Relaxed structures from a DFT study of one HF molecule in densified amorphous SiO2

They can include metastable forms, forms that only their symmetry keeps from distorting, and reference structures, such as a clean host or a free molecule. Many lattices were held, and may come from another functional. Learned potentials proposed many of the starting structures, and made any amorphous part.

A cell of the film with one added HF (1 F, 1 H, 80 O and 40 Si atoms), relaxed in r2SCAN+rVV10:
122
Lattice="11.6422 0.1301 0.0149 0.13 11.452 -0.1312 0.0149 -0.1336 11.8548" pbc="T T T"
O 8.389 1.822 -0.004
Si 2.761 4.291 -0.01
Si 9.213 6.008 0.12
O 0.271 7.155 0.175
Si 2.809 1.474 0.288
Si 11.321 3.633 0.285
O 7.647 5.673 0.336
O 10.269 11.38 0.42
O 4.073 0.521 0.595
O 3.148 5.7 0.698
O 3.204 2.963 0.829
Si 5.691 11.44 0.758
Si 6.724 4.503 0.999
Si 3.617 7.234 0.96
O 1.52 0.911 1.071
O 5.227 7.378 1.098
Si 6.336 8.54 1.322
Si 7.853 1.889 1.522
O 9.696 6.792 1.464
O 5.64 10.012 1.555
O 6.463 1.073 1.682
Si 11.286 7.056 1.681
O 7.693 3.459 1.782
O 11.234 3.307 1.874
Si 10.104 11.468 2.024
O 5.732 4.876 2.238
O 0.311 5.614 2.322
O 2.98 7.807 2.339
O 2.331 10.334 2.386
Si 1.343 0.23 2.508
O 9.029 1.307 2.467
O 7.223 8.096 2.594
O 9.373 10.221 2.738
O 11.567 11.498 2.675
O 11.51 8.214 2.77
Si 11.4 4.416 3.061
Si 2.799 9.097 3.306
O 1.827 1.27 3.65
Si 5.905 4.379 3.789
O 10.014 4.634 3.851
O 5.788 2.769 4.04
O 0.963 3.789 4.001
O 4.158 9.56 4.056
Si 7.638 7.939 4.154
O 7.368 4.774 4.325
O 8.843 6.881 4.385
Si 0.165 8.244 4.352
O 1.683 8.804 4.442
Si 9.387 10.18 4.372
O 11.013 2.038 4.558
Si 0.948 2.284 4.561
O 4.709 5.075 4.611
Si 8.835 5.292 4.736
O 8.078 9.36 4.784
O 5.423 0.28 4.904
O 10.727 9.446 4.911
O 9.133 0.222 5.105
O 6.407 7.49 5.071
O 0.109 6.88 5.24
Si 5.448 1.852 5.324
Si 4.558 10.546 5.277
O 2.308 5.505 5.619
Si 10.193 1.277 5.708
Si 3.872 5.718 5.815
O 4.007 2.272 5.923
O 4.044 7.335 5.903
O 3.24 11.276 5.9
O 1.51 2.142 6.052
O 9.031 4.917 6.307
Si 5.476 7.987 6.285
Si 1.049 6.18 6.372
O 5.316 9.597 6.375
O 11.307 0.447 6.522
Si 2.834 1.355 6.539
O 6.429 2.091 6.573
O 9.467 2.339 6.654
O 0.349 4.947 7.135
O 4.412 5.165 7.258
Si 9.128 3.733 7.412
O 1.534 7.237 7.5
F 9.846 7.845 7.466
H 9.793 8.785 7.568
O 0.651 9.655 7.6
O 5.958 7.275 7.68
Si 11.405 11.102 7.774
O 9.819 10.558 7.864
O 2.728 1.3 8.134
Si 6.775 2.17 8.147
O 7.784 3.428 8.25
Si 5.073 6.106 8.415
O 7.427 0.713 8.463
Si 1.259 8.475 8.494
O 10.184 4.043 8.585
Si 0.085 4.372 8.624
Si 8.619 11.08 8.867
O 0.338 0.483 9.008
O 0.992 3.086 8.998
Si 1.549 1.575 9.21
O 5.58 2.526 9.213
O 2.629 9.02 9.185
O 3.947 6.826 9.321
O 5.862 5.137 9.434
O 7.804 9.78 9.412
O 0.287 5.545 9.724
O 0.17 8.123 9.654
O 9.484 0.381 9.999
Si 3.783 8.265 10.033
O 5.216 9.033 10.001
Si 5.25 3.817 10.167
O 3.645 4.032 10.446
Si 11.329 6.97 10.517
Si 6.659 9.555 10.545
O 2.325 1.387 10.612
O 9.703 6.795 10.704
O 6.427 11.029 11.185
O 10.998 2.125 11.336
Si 9.806 1.029 11.399
O 3.236 8.037 11.543
O 5.946 3.669 11.631
O 1.154 3.967 11.716
O 10.129 4.528 11.813
O 7.169 8.571 11.758

A cell of the film with one added HF (1 F, 1 H, 80 O and 40 Si atoms), relaxed in r2SCAN+rVV10:
122
Lattice="11.6422 0.1301 0.0149 0.13 11.452 -0.1312 0.0149 -0.1336 11.8548" pbc="T T T"
O 8.406 1.784 0.006
Si 2.754 4.281 -0.011
Si 9.205 5.983 0.136
O 0.261 7.158 0.185
Si 2.791 1.458 0.292
Si 11.318 3.607 0.276
O 7.639 5.659 0.335
O 10.326 11.383 0.487
O 4.057 0.504 0.591
O 3.137 5.69 0.702
Si 5.68 11.431 0.748
O 3.2 2.949 0.818
Si 6.71 4.484 0.992
Si 3.609 7.226 0.958
O 1.51 0.909 1.099
O 5.22 7.368 1.093
Si 6.332 8.532 1.308
Si 7.849 1.869 1.521
O 9.689 6.79 1.459
O 5.635 10.001 1.545
O 6.45 1.066 1.673
Si 11.279 7.05 1.692
O 7.687 3.444 1.764
O 11.235 3.285 1.866
Si 10.112 11.477 2.078
O 5.715 4.851 2.23
O 0.31 5.599 2.299
O 2.97 7.809 2.332
O 2.31 10.337 2.416
Si 1.337 0.243 2.545
O 9.008 1.302 2.494
O 7.223 8.089 2.581
O 11.497 8.195 2.789
O 9.386 10.213 2.765
O 11.565 11.524 2.752
Si 11.396 4.404 3.044
Si 2.786 9.088 3.314
O 1.832 1.293 3.673
Si 5.893 4.37 3.786
O 9.995 4.644 3.796
O 0.96 3.807 3.996
O 5.792 2.763 4.056
Si 7.628 7.94 4.147
O 4.146 9.55 4.061
O 7.356 4.783 4.306
O 8.833 6.88 4.393
Si 0.153 8.228 4.373
Si 9.385 10.173 4.401
O 1.677 8.773 4.453
O 11.009 2.088 4.587
Si 0.951 2.31 4.58
O 4.696 5.072 4.602
Si 8.83 5.282 4.711
O 8.062 9.36 4.783
O 5.411 0.271 4.89
O 10.715 9.422 4.936
O 9.151 0.225 5.108
O 6.39 7.494 5.057
Si 5.46 1.836 5.337
O 0.085 6.867 5.268
Si 4.545 10.545 5.275
O 2.303 5.506 5.623
Si 10.218 1.268 5.722
Si 3.869 5.716 5.813
O 4.038 7.333 5.905
O 3.23 11.285 5.895
O 4.031 2.268 5.959
O 1.532 2.186 6.064
O 9.056 4.861 6.261
Si 5.47 7.99 6.281
Si 1.046 6.169 6.384
O 5.302 9.599 6.376
O 11.374 0.427 6.466
Si 2.836 1.362 6.55
O 6.458 2.032 6.579
O 9.501 2.296 6.717
O 0.354 4.933 7.148
O 4.416 5.162 7.253
Si 9.135 3.719 7.406
O 1.516 7.233 7.512
O 0.608 9.642 7.604
O 5.954 7.279 7.675
Si 11.379 11.106 7.736
O 9.782 10.691 7.786
O 2.718 1.289 8.144
F 9.285 7.107 8.116
Si 6.779 2.176 8.156
O 7.768 3.454 8.222
Si 5.064 6.113 8.408
Si 1.233 8.478 8.496
O 7.439 0.754 8.561
O 10.17 4.056 8.595
Si 0.079 4.36 8.632
Si 8.625 11.067 8.865
O 0.309 0.487 8.98
O 0.981 3.076 9.009
H 9.132 7.05 9.048
Si 1.527 1.558 9.209
O 5.562 2.551 9.19
O 2.598 9.024 9.195
O 3.924 6.833 9.297
O 5.85 5.159 9.445
O 7.776 9.764 9.376
O 0.286 5.529 9.739
O 0.143 8.107 9.653
Si 3.762 8.264 10.026
O 5.192 9.035 9.994
O 9.498 0.221 10.086
Si 5.235 3.827 10.157
O 3.631 4.035 10.441
Si 11.348 6.956 10.531
Si 6.643 9.554 10.522
O 2.29 1.361 10.621
O 9.696 6.78 10.702
O 6.415 11.023 11.175
O 10.989 2.107 11.32
Si 9.823 0.978 11.423
O 3.223 8.02 11.537
O 5.936 3.663 11.617
O 1.147 3.952 11.714
O 7.153 8.561 11.735
O 10.132 4.518 11.813

A cell of the film with one added HF (1 F, 1 H, 80 O and 40 Si atoms), relaxed in r2SCAN+rVV10:
122
Lattice="11.6422 0.1301 0.0149 0.13 11.452 -0.1312 0.0149 -0.1336 11.8548" pbc="T T T"
F 1.125 9.942 -0.112
O 8.397 1.852 0.013
Si 2.768 4.294 -0.025
O 10.123 4.648 -0.031
Si 9.218 5.991 0.124
O 0.285 7.134 0.166
Si 2.815 1.484 0.296
Si 11.328 3.612 0.289
O 7.652 5.665 0.344
O 10.241 11.385 0.433
O 4.067 0.511 0.596
O 3.138 5.717 0.677
O 3.252 2.977 0.802
Si 5.691 11.443 0.755
Si 6.719 4.501 1.003
Si 3.615 7.24 0.954
O 5.223 7.39 1.039
O 1.535 1.004 1.133
Si 6.342 8.542 1.3
Si 7.854 1.889 1.534
O 9.704 6.792 1.456
O 5.642 10.008 1.545
O 6.461 1.071 1.684
Si 11.294 7.048 1.675
O 7.671 3.457 1.804
O 11.234 3.294 1.879
Si 10.104 11.469 2.032
O 5.726 4.892 2.239
O 0.316 5.603 2.315
O 2.989 7.833 2.325
O 2.355 10.366 2.415
Si 1.343 0.25 2.527
O 9.02 1.304 2.487
O 7.205 8.073 2.582
O 9.381 10.212 2.74
O 11.568 11.507 2.683
O 11.525 8.199 2.767
Si 11.402 4.406 3.059
Si 2.807 9.113 3.314
O 1.82 1.261 3.702
Si 5.9 4.377 3.785
O 10.011 4.639 3.837
O 5.764 2.769 4.032
O 0.963 3.793 4.008
Si 7.626 7.934 4.143
O 4.169 9.552 4.07
O 7.364 4.757 4.331
O 8.828 6.873 4.394
Si 0.17 8.236 4.351
O 1.689 8.791 4.441
Si 9.388 10.171 4.374
O 11.005 2.063 4.572
Si 0.944 2.293 4.588
O 4.717 5.084 4.616
Si 8.832 5.279 4.73
O 8.07 9.355 4.767
O 5.422 0.284 4.913
O 10.721 9.422 4.91
O 9.143 0.214 5.102
O 6.398 7.494 5.071
Si 5.442 1.858 5.327
O 0.102 6.88 5.259
Si 4.557 10.552 5.286
O 2.316 5.5 5.609
Si 10.205 1.262 5.71
Si 3.878 5.721 5.819
O 4.005 2.271 5.941
O 4.041 7.339 5.912
O 3.233 11.279 5.899
O 1.511 2.171 6.08
O 9.045 4.904 6.302
Si 5.472 7.995 6.287
Si 1.064 6.171 6.37
O 5.312 9.604 6.387
O 11.348 0.433 6.485
Si 2.826 1.355 6.551
O 6.434 2.117 6.562
O 9.474 2.313 6.672
O 0.359 4.947 7.143
O 4.41 5.174 7.268
Si 9.136 3.714 7.409
O 1.547 7.236 7.489
O 0.629 9.646 7.593
O 5.957 7.284 7.684
O 9.799 10.653 7.816
Si 11.386 11.102 7.75
O 2.729 1.275 8.146
Si 6.771 2.18 8.141
O 7.788 3.433 8.247
Si 5.079 6.111 8.421
O 7.399 0.722 8.466
Si 1.245 8.472 8.481
O 10.193 4.036 8.579
Si 0.099 4.349 8.625
Si 8.614 11.091 8.842
O 0.323 0.478 8.991
O 1.003 3.068 8.998
Si 1.543 1.548 9.217
O 5.573 2.544 9.202
O 2.614 9.012 9.183
O 3.958 6.827 9.344
O 5.876 5.148 9.437
O 7.79 9.787 9.384
O 0.138 8.07 9.604
O 0.298 5.512 9.735
O 9.447 0.368 10.02
Si 3.784 8.277 10.02
O 5.208 9.047 10.015
Si 5.251 3.828 10.163
O 3.645 4.056 10.427
Si 11.332 6.94 10.514
Si 6.667 9.57 10.533
O 2.313 1.373 10.625
O 9.706 6.767 10.697
O 6.43 11.038 11.182
O 11 2.112 11.333
Si 9.796 1.024 11.404
O 3.191 8.071 11.542
O 5.941 3.677 11.629
O 1.163 3.949 11.726
O 7.18 8.58 11.743
H 1.811 9.14 11.744

A cell of the film with one added HF (1 F, 1 H, 80 O and 40 Si atoms), relaxed in r2SCAN+rVV10:
122
Lattice="11.6422 0.1301 0.0149 0.13 11.452 -0.1312 0.0149 -0.1336 11.8548" pbc="T T T"
O 8.414 1.805 0.023
Si 2.761 4.309 0.007
O 10.126 4.682 -0.032
Si 9.215 6.015 0.14
O 0.273 7.188 0.206
Si 2.798 1.487 0.311
Si 11.325 3.636 0.293
O 7.649 5.688 0.344
O 10.337 11.411 0.512
O 4.064 0.533 0.608
O 3.146 5.719 0.719
O 3.207 2.978 0.838
Si 5.688 11.461 0.765
Si 6.722 4.514 1.007
Si 3.617 7.255 0.976
O 1.516 0.939 1.12
O 5.229 7.398 1.116
Si 6.34 8.562 1.328
Si 7.857 1.898 1.538
O 9.695 6.822 1.466
O 5.643 10.032 1.563
O 6.457 1.096 1.688
Si 11.283 7.08 1.709
O 7.699 3.474 1.777
O 11.237 3.317 1.883
Si 10.12 11.507 2.103
O 5.728 4.878 2.246
O 0.314 5.63 2.318
O 2.975 7.838 2.349
O 2.316 10.366 2.434
O 9.013 1.331 2.515
Si 1.344 0.272 2.566
O 7.233 8.123 2.602
O 11.497 8.225 2.808
O 9.391 10.245 2.79
O 11.443 0.103 2.909
Si 11.402 4.434 3.062
Si 2.791 9.116 3.332
O 1.842 1.322 3.693
Si 5.903 4.399 3.803
O 10.004 4.673 3.819
O 0.969 3.837 4.009
O 5.804 2.792 4.079
O 4.149 9.579 4.08
Si 7.638 7.972 4.167
O 7.365 4.814 4.323
O 8.842 6.912 4.413
Si 0.158 8.256 4.392
Si 9.392 10.204 4.426
O 1.681 8.801 4.469
O 11.018 2.12 4.607
Si 0.961 2.341 4.598
O 4.704 5.101 4.617
Si 8.838 5.314 4.731
O 8.069 9.391 4.807
O 5.417 0.3 4.908
O 10.722 9.45 4.96
O 9.161 0.257 5.132
O 6.399 7.524 5.076
O 0.092 6.894 5.285
Si 4.55 10.575 5.293
Si 5.47 1.863 5.357
O 2.311 5.535 5.638
Si 10.23 1.299 5.743
Si 3.877 5.744 5.828
O 4.046 7.361 5.924
O 3.237 11.316 5.915
O 4.044 2.298 5.982
O 1.544 2.22 6.082
O 9.06 4.892 6.282
Si 5.477 8.019 6.298
Si 1.054 6.197 6.402
O 5.308 9.628 6.395
O 11.387 0.457 6.485
Si 2.846 1.394 6.57
O 6.47 2.051 6.6
O 9.516 2.327 6.74
O 0.366 4.96 7.165
O 4.425 5.189 7.267
Si 9.145 3.749 7.427
O 1.526 7.262 7.528
O 0.62 9.672 7.622
O 5.965 7.305 7.691
O 9.793 10.722 7.803
Si 11.39 11.135 7.754
F 9.476 7.173 8.062
O 2.725 1.321 8.164
Si 6.79 2.202 8.178
O 7.777 3.482 8.24
Si 5.072 6.14 8.423
Si 1.247 8.508 8.513
O 7.454 0.784 8.589
O 10.177 4.096 8.615
Si 0.089 4.392 8.651
Si 8.638 11.094 8.886
O 0.317 0.516 8.999
O 0.985 3.104 9.029
H 9.24 7.108 8.975
Si 1.534 1.587 9.229
O 5.571 2.578 9.208
O 2.614 9.054 9.208
O 3.934 6.861 9.312
O 7.787 9.789 9.394
O 5.858 5.185 9.46
O 0.165 8.14 9.678
O 0.307 5.561 9.757
Si 3.774 8.292 10.042
O 5.206 9.06 10.009
O 9.513 0.236 10.112
Si 5.243 3.855 10.175
O 3.639 4.063 10.459
Si 11.366 6.986 10.549
Si 6.654 9.581 10.541
O 2.297 1.391 10.64
O 9.713 6.809 10.706
O 6.423 11.05 11.192
O 10.996 2.134 11.339
Si 9.834 1.002 11.445
O 5.944 3.692 11.634
O 3.235 8.049 11.553
O 1.155 3.981 11.733
O 7.163 8.59 11.756
